Relaxed structures from a DFT study of rutile TiO2 with 2 La for Ti and 1 O vacancy in 8 formula units; lowest arrangement found, (110) film clamped to the lattice of SnO2

They can include metastable forms, forms that only their symmetry keeps from distorting, and reference structures, such as a clean host or a free molecule. Many lattices were held, and may come from another functional. Learned potentials proposed many of the starting structures, and made any amorphous part.

A crystal, started in the rutile structure (2 La, 15 O and 6 Ti atoms), relaxed in PBEsol while clamped as a (110) film:
23
Lattice="5.8363 5.444 0.3206 4.2308 -4.2099 0.0054 -5.2483 -0.8255 -6.6466" pbc="T T T"
O -1.132 2.886 -6.373
Ti 0.225 0.297 -6.226
O 1.473 1.496 -5.798
Ti 2.131 -2.095 -5.179
O 0.542 -1.096 -4.853
O -1.179 0.506 -4.839
O 3.974 1.394 -4.658
O 1.849 3.979 -4.734
Ti 2.444 2.327 -4.4
O 2.873 -1.347 -3.525
Ti -0.725 -0.74 -3.398
O 3.905 3.421 -2.998
La 4.627 0.056 -2.801
O 1.771 2.03 -2.684
O 2.788 -3.751 -2.123
O 0.541 -1.188 -2.053
Ti 2.213 -2.026 -1.982
Ti 2.978 2.799 -1.31
O 6.255 0.139 -1.008
O 4.35 1.555 -1.04
O 3.37 -1.372 -0.874
La 4.519 -3.698 -0.247
O 6.318 -2.229 0.118

A crystal, started in the rutile structure (2 La, 15 O and 6 Ti atoms), relaxed in r2SCAN+rVV10 while clamped as a (110) film:
23
Lattice="5.5918 5.3851 0.4455 4.2948 -4.2364 -0.0169 -5.1635 -0.8199 -6.665" pbc="T T T"
O -3.12 1.115 -6.458
O 3.109 -1.257 -6.286
Ti 0.301 0.302 -6.26
O 1.579 1.557 -6.03
Ti 2.197 -2.091 -5.089
O 0.586 -1.088 -4.887
O -1.051 0.579 -4.849
O 1.605 3.883 -4.613
O 3.842 1.295 -4.543
Ti 2.38 2.31 -4.271
O 2.745 -1.485 -3.383
Ti -0.689 -0.716 -3.445
O 3.672 3.389 -3.012
La 4.457 -0.059 -2.703
O 1.684 1.885 -2.588
O 2.837 -3.81 -2.168
O 0.502 -1.222 -2.083
Ti 2.081 -2.193 -1.757
Ti 2.856 2.751 -1.209
O 6.149 0.05 -0.996
O 4.341 1.629 -1.014
O 3.292 -1.417 -0.785
La 4.522 -3.808 -0.264

A crystal, started in the rutile structure (2 La, 15 O and 6 Ti atoms), relaxed in LDA while clamped as a (110) film:
23
Lattice="5.5578 5.2047 0.4308 4.2623 -4.1988 -0.0098 -5.1382 -0.7459 -6.6458" pbc="T T T"
O 1.134 -3.058 -6.439
Ti 0.271 0.336 -6.251
O -1.153 2.915 -6.291
O 1.557 1.582 -6.068
Ti 2.178 -2.062 -5.079
O 0.612 -1.018 -4.876
O -1.07 0.568 -4.837
O 3.717 1.109 -4.558
O 1.607 3.818 -4.584
Ti 2.37 2.249 -4.228
O 2.711 -1.515 -3.365
Ti -0.659 -0.7 -3.441
O 3.689 3.2 -3.03
La 4.427 -0.129 -2.689
O 1.625 1.872 -2.571
O 2.815 -3.799 -2.162
O 0.525 -1.179 -2.094
Ti 2.064 -2.201 -1.723
Ti 2.82 2.67 -1.207
O 6.128 0.02 -0.985
O 4.259 1.502 -1.006
O 3.333 -1.468 -0.803
La 4.46 -3.812 -0.248
